Relaxed crystal structures

ZrNb2Pd9 (I4/mmm), relaxed in r2SCAN:
{"group": "I4/mmm", "cell": {"a": 3.928, "c": 24.176}, "sites": [["Zr", "2a", 0, 0, 0], ["Nb", "4e", 0, 0, 0.3331], ["Pd", "2b", 0, 0, 0.5], ["Pd", "4d", 0, 0.5, 0.25], ["Pd", "4e", 0, 0, 0.1683], ["Pd", "8g", 0, 0.5, 0.0864]]}

CeZrPd4Si4 (P4/mmm), relaxed in r2SCAN:
{"group": "P4/mmm", "cell": {"a": 4.089, "c": 10.024}, "sites": [["Ce", "1a", 0, 0, 0], ["Zr", "1d", 0.5, 0.5, 0.5], ["Pd", "4i", 0, 0.5, 0.2575], ["Si", "2g", 0, 0, 0.3865], ["Si", "2h", 0.5, 0.5, 0.1182]]}
